Relaxed structures from a DFT study of these cases:
- tetrakis(dimethylamido)hafnium adsorbed on a full inhibitor layer of 1,3-dimethylimidazol-2-ylidene (bound by IMe → C5H7N2* + ½ H2; 3.8 per nm²) on bare Ru(0001)
- the reaction Hf(NMe2)4 → C8H23HfN4* + H* (by C-H scission; Hf(NMe2)4 = tetrakis(dimethylamido)hafnium) at a full inhibitor layer of 1,3-dimethylimidazol-2-ylidene (bound by IMe → C5H7N2* + ½ H2; 3.8 per nm²) on bare Ru(0001)
- the reaction Hf(NMe2)4 → Hf(NMe2)3* + NMe2* (Hf(NMe2)4 = tetrakis(dimethylamido)hafnium) at a full inhibitor layer of 1,3-dimethylimidazol-2-ylidene (bound by IMe → C5H7N2* + ½ H2; 3.8 per nm²) on bare Ru(0001)
- tetrakis(dimethylamido)hafnium adsorbed on a full inhibitor layer of 1,3-dimethylimidazol-2-ylidene (bound by IMe → C5H7N2* + ½ H2; 3.8 per nm²), less one molecule per cell, on bare Ru(0001)
- the reaction Hf(NMe2)4 → C8H23HfN4* + H* (by C-H scission; Hf(NMe2)4 = tetrakis(dimethylamido)hafnium) at a full inhibitor layer of 1,3-dimethylimidazol-2-ylidene (bound by IMe → C5H7N2* + ½ H2; 3.8 per nm²), less one molecule per cell, on bare Ru(0001)
- the reaction Hf(NMe2)4 → Hf(NMe2)3* + NMe2* (Hf(NMe2)4 = tetrakis(dimethylamido)hafnium) at a full inhibitor layer of 1,3-dimethylimidazol-2-ylidene (bound by IMe → C5H7N2* + ½ H2; 3.8 per nm²), less one molecule per cell, on bare Ru(0001)

They can include metastable forms and reference structures, such as a clean host or a free molecule. Learned potentials proposed many of the starting structures, and made any amorphous part.

A slab (C25H35N10Ru100), relaxed in r2SCAN+rVV10 with the first 50 atoms held:
170
Lattice="13.485 0 0 -6.7425 11.6784 0 0 0 25" pbc="T T F"
Ru 0 1.557 6
Ru 2.697 1.557 6
Ru 5.394 1.557 6
Ru 8.091 1.557 6
Ru 10.788 1.557 6
Ru -1.349 3.893 6
Ru 1.348 3.893 6
Ru 4.045 3.893 6
Ru 6.742 3.893 6
Ru 9.439 3.893 6
Ru -2.697 6.229 6
Ru 0 6.229 6
Ru 2.697 6.229 6
Ru 5.394 6.229 6
Ru 8.091 6.229 6
Ru -4.046 8.564 6
Ru -1.349 8.564 6
Ru 1.348 8.564 6
Ru 4.045 8.564 6
Ru 6.742 8.564 6
Ru -5.394 10.9 6
Ru -2.697 10.9 6
Ru 0 10.9 6
Ru 2.697 10.9 6
Ru 5.394 10.9 6
Ru 1.348 0.779 8.126
Ru 4.045 0.779 8.126
Ru 6.742 0.779 8.126
Ru 9.439 0.779 8.126
Ru 12.136 0.779 8.126
Ru 0 3.114 8.126
Ru 2.697 3.114 8.126
Ru 5.394 3.114 8.126
Ru 8.091 3.114 8.126
Ru 10.788 3.114 8.126
Ru -1.349 5.45 8.126
Ru 1.348 5.45 8.126
Ru 4.045 5.45 8.126
Ru 6.742 5.45 8.126
Ru 9.439 5.45 8.126
Ru -2.697 7.786 8.126
Ru 0 7.786 8.126
Ru 2.697 7.786 8.126
Ru 5.394 7.786 8.126
Ru 8.091 7.786 8.126
Ru -4.046 10.121 8.126
Ru -1.349 10.121 8.126
Ru 1.348 10.121 8.126
Ru 4.045 10.121 8.126
Ru 6.742 10.121 8.126
Ru 8.087 1.547 10.238
Ru 10.794 1.567 10.226
Ru -1.343 3.891 10.244
Ru 1.349 3.9 10.229
Ru 4.048 3.898 10.249
Ru 6.738 3.893 10.249
Ru 0.007 6.216 10.249
Ru 2.701 6.218 10.245
Ru 5.393 6.221 10.236
Ru 8.088 6.227 10.245
Ru 4.042 8.546 10.243
Ru -4.04 8.566 10.243
Ru 1.343 8.573 10.247
Ru 6.754 8.563 10.235
Ru -5.386 10.903 10.242
Ru -2.692 10.898 10.239
Ru 5.389 10.897 10.247
Ru -0.001 1.566 10.251
Ru 2.694 1.553 10.261
Ru 5.398 1.551 10.258
Ru 9.451 3.888 10.262
Ru -2.693 6.227 10.252
Ru -1.351 8.568 10.252
Ru 0.009 10.901 10.271
Ru 2.686 10.904 10.25
Ru 12.175 0.733 12.303
Ru 1.377 0.807 12.269
Ru 4.04 0.802 12.287
Ru 9.456 0.82 12.323
Ru 2.709 3.112 12.279
Ru 5.376 3.123 12.279
Ru 8.098 3.138 12.275
Ru 10.797 3.138 12.289
Ru 1.339 5.445 12.281
Ru 6.765 5.427 12.28
Ru 9.444 5.401 12.288
Ru -1.352 5.474 12.296
Ru 8.137 7.744 12.315
Ru -2.663 7.766 12.282
Ru -0.006 7.757 12.276
Ru 2.683 7.755 12.264
Ru 5.396 7.804 12.32
Ru -1.331 10.106 12.348
Ru 4.054 10.105 12.271
Ru 6.754 10.103 12.26
Ru 6.699 0.814 12.418
Ru -4.074 10.128 12.425
Ru 1.427 10.103 12.416
Ru -0.009 3.106 12.452
Ru 4.069 5.452 12.454
C 12.658 0.363 14.343
C 6.276 0.744 14.445
C 9.465 0.922 14.432
C 8.532 7.489 14.389
C 5.221 8.027 14.424
C -4.45 9.935 14.44
C 2.034 10.183 14.414
C -0.272 2.804 14.462
C 4.232 5.721 14.479
H 2.3 7.35 14.55
C -1.177 10.016 14.461
H 6.793 11.39 14.499
H 2.48 3.622 14.622
H 5.991 3.578 14.645
H 9.459 6.926 14.587
H 4.492 8.812 14.68
H 3.612 0.668 14.793
H 10.406 1.318 14.817
H 8.676 1.578 14.792
H 0.985 5.267 14.808
H -0.413 9.304 14.767
H 5.083 11.532 14.838
H 1.909 1.13 14.856
H 7.696 3.234 14.908
H 7.72 6.935 14.872
H 6.168 8.335 14.87
H -2.125 9.674 14.881
H -0.742 5.596 14.974
H 0.627 7.714 14.972
N -0.584 1.611 15.064
N 4.787 6.808 15.106
N -4.834 8.777 15.064
N -0.86 11.29 15.103
N 2.511 11.296 15.054
H 3.966 2.856 15.212
C 6.694 3.078 15.322
C 1.663 7.849 15.293
C 2.689 0.556 15.369
C 3.223 3.624 15.432
C 0.106 5.077 15.438
N 2.007 9.24 15.425
N 6.374 1.677 15.462
N -0.143 3.664 15.531
N 3.832 4.926 15.534
N -4.4 10.842 15.478
H 6.637 3.55 16.305
H 1.822 7.363 16.256
H 2.836 0.951 16.374
C -0.635 1.726 16.433
H 2.718 3.398 16.374
H 0.281 5.466 16.442
C -5.024 8.96 16.414
C 2.754 11.061 16.385
C 4.749 6.683 16.475
C -0.975 11.495 16.456
C 2.443 9.766 16.621
C 6.071 1.116 16.686
C -0.364 3.019 16.731
C 4.155 5.497 16.749
C -4.759 10.262 16.676
H 9.856 0.16 17.036
H 12.62 0.882 17.061
H 5.133 7.454 17.121
H 8.16 8.151 17.057
H -1.275 10.705 17.123
H 2.501 9.168 17.514
H 6.104 1.689 17.596
H -4.801 10.829 17.591
H -0.318 3.536 17.674
H 3.937 5.008 17.683

A slab (C33H59HfN14Ru100), relaxed in r2SCAN+rVV10 with the first 50 atoms held:
207
Lattice="13.485 0 0 -6.7425 11.6784 0 0 0 30" pbc="T T F"
Ru 0 1.557 6
Ru 2.697 1.557 6
Ru 5.394 1.557 6
Ru 8.091 1.557 6
Ru 10.788 1.557 6
Ru -1.349 3.893 6
Ru 1.348 3.893 6
Ru 4.045 3.893 6
Ru 6.742 3.893 6
Ru 9.439 3.893 6
Ru -2.697 6.229 6
Ru 0 6.229 6
Ru 2.697 6.229 6
Ru 5.394 6.229 6
Ru 8.091 6.229 6
Ru -4.046 8.564 6
Ru -1.349 8.564 6
Ru 1.348 8.564 6
Ru 4.045 8.564 6
Ru 6.742 8.564 6
Ru -5.394 10.9 6
Ru -2.697 10.9 6
Ru 0 10.9 6
Ru 2.697 10.9 6
Ru 5.394 10.9 6
Ru 1.348 0.779 8.126
Ru 4.045 0.779 8.126
Ru 6.742 0.779 8.126
Ru 9.439 0.779 8.126
Ru 12.136 0.779 8.126
Ru 0 3.114 8.126
Ru 2.697 3.114 8.126
Ru 5.394 3.114 8.126
Ru 8.091 3.114 8.126
Ru 10.788 3.114 8.126
Ru -1.349 5.45 8.126
Ru 1.348 5.45 8.126
Ru 4.045 5.45 8.126
Ru 6.742 5.45 8.126
Ru 9.439 5.45 8.126
Ru -2.697 7.786 8.126
Ru 0 7.786 8.126
Ru 2.697 7.786 8.126
Ru 5.394 7.786 8.126
Ru 8.091 7.786 8.126
Ru -4.046 10.121 8.126
Ru -1.349 10.121 8.126
Ru 1.348 10.121 8.126
Ru 4.045 10.121 8.126
Ru 6.742 10.121 8.126
Ru 8.088 1.546 10.242
Ru 10.795 1.562 10.232
Ru -1.339 3.888 10.24
Ru 1.349 3.898 10.231
Ru 4.047 3.894 10.245
Ru 2.701 6.212 10.24
Ru 5.392 6.222 10.235
Ru 8.09 6.215 10.238
Ru 4.043 8.544 10.235
Ru -4.033 8.557 10.247
Ru -1.346 8.569 10.246
Ru 1.337 8.567 10.248
Ru 6.758 8.56 10.233
Ru -5.384 10.902 10.241
Ru -2.688 10.896 10.24
Ru 2.681 10.903 10.247
Ru 5.389 10.898 10.247
Ru 5.396 1.549 10.255
Ru -0.001 1.564 10.252
Ru 2.694 1.552 10.255
Ru 6.737 3.897 10.254
Ru 9.444 3.899 10.265
Ru -2.704 6.225 10.255
Ru 0.007 6.21 10.257
Ru 0.005 10.907 10.27
Ru 12.176 0.731 12.308
Ru 1.381 0.803 12.26
Ru 4.041 0.798 12.279
Ru 9.462 0.793 12.317
Ru 2.711 3.115 12.275
Ru 5.373 3.114 12.28
Ru 8.083 3.116 12.29
Ru 10.808 3.065 12.265
Ru 1.354 5.44 12.282
Ru 6.748 5.428 12.298
Ru -1.35 5.462 12.316
Ru 2.68 7.747 12.251
Ru -2.683 7.798 12.29
Ru -0.001 7.768 12.268
Ru 5.368 7.822 12.302
Ru 8.1 7.756 12.307
Ru 4.046 10.102 12.258
Ru 6.751 10.1 12.254
Ru 6.705 0.833 12.43
Ru 9.534 5.415 12.433
Ru 4.078 5.451 12.439
Ru -4.078 10.124 12.407
Ru -1.33 10.119 12.356
Ru 1.405 10.087 12.4
Ru 0.024 3.074 12.469
H 8.103 4.712 13.368
H -1.581 5.055 14.101
C 12.709 0.305 14.322
C -2.74 5.095 14.272
C 9.523 0.815 14.424
C 8.079 7.647 14.413
C 4.962 8.158 14.364
C -4.543 10.005 14.415
C 1.962 10.126 14.4
H 6.824 11.297 14.437
C 6.365 0.782 14.479
C -0.098 2.72 14.493
H 10.544 4.043 14.549
C 4.251 5.755 14.457
H -2.912 7.771 14.452
H 4.117 8.84 14.538
C -1.206 10.092 14.473
H 1.028 5.132 14.63
H 3.734 0.593 14.664
H 2.664 3.526 14.679
H 6.253 3.623 14.731
H 2.245 7.243 14.663
H 0.553 7.702 14.725
H 10.477 1.179 14.804
H 8.752 1.485 14.794
H 8.815 6.932 14.778
H 7.118 7.291 14.782
H -0.53 9.311 14.816
H 5.139 11.492 14.843
H 2.114 1.255 14.904
H 5.814 8.625 14.865
H -2.196 9.866 14.867
H 7.923 3.193 15.05
N -5.135 8.938 15.041
N 2.542 11.191 15.036
N -0.449 1.52 15.069
H 4.256 2.889 15.093
N 4.656 6.915 15.073
H -1.338 7.299 15.105
N -0.782 11.326 15.125
C 2.863 0.578 15.325
C -2.414 7.249 15.307
C 1.507 7.801 15.251
C 6.901 3.077 15.423
C 3.474 3.575 15.419
N 1.881 9.179 15.403
N -4.389 10.917 15.44
N 6.518 1.688 15.518
N 3.959 4.927 15.519
N -2.88 5.897 15.462
N 0.155 3.515 15.596
C 0.567 4.895 15.598
H -0.288 5.556 15.752
H 1.435 7.357 16.242
H -2.646 7.862 16.195
H 3.162 0.917 16.317
C -0.393 1.567 16.441
H 10.408 2.799 16.355
H 3.09 3.269 16.395
H 6.834 3.522 16.418
H 1.292 5.051 16.399
C 4.608 6.808 16.442
C 8.141 9.184 16.376
C 2.815 10.914 16.356
C -0.851 11.499 16.486
C 2.405 9.647 16.588
C -4.881 10.429 16.631
C 6.237 1.103 16.738
C 4.178 5.556 16.73
C -0.024 2.824 16.78
H 12.859 0.704 17.041
H 7.718 8.437 17.019
H 3.269 11.639 17.006
H 8.988 2.024 17.066
H 4.877 7.634 17.078
H -1.156 10.701 17.141
C 9.924 2.549 17.305
H -0.659 7.541 17.315
Hf -3.155 5.544 17.483
H 7.369 5.698 17.477
H 2.445 9.033 17.471
H -4.856 11.013 17.536
H 6.314 1.653 17.66
H 0.099 3.302 17.738
H 4.028 5.053 17.671
H 10.588 1.838 17.821
N 9.692 3.726 18.103
H 6.896 7.215 18.234
C 7.553 6.339 18.345
H 0.535 6.631 18.255
C -0.486 7.049 18.274
N 8.948 6.712 18.444
N -1.473 6.026 18.534
H -0.495 7.824 19.057
H 8.072 2.923 19.197
H 7.199 5.804 19.242
H -4.877 8.643 19.24
C 9.049 3.407 19.355
C -4.326 7.713 19.461
H -3.267 7.965 19.54
C -1.228 5.401 19.82
H 8.886 4.31 19.948
H -0.233 4.928 19.859
H 9.656 2.711 19.955
H -1.97 4.628 20.028
H 8.816 7.37 20.452
H -1.264 6.138 20.637
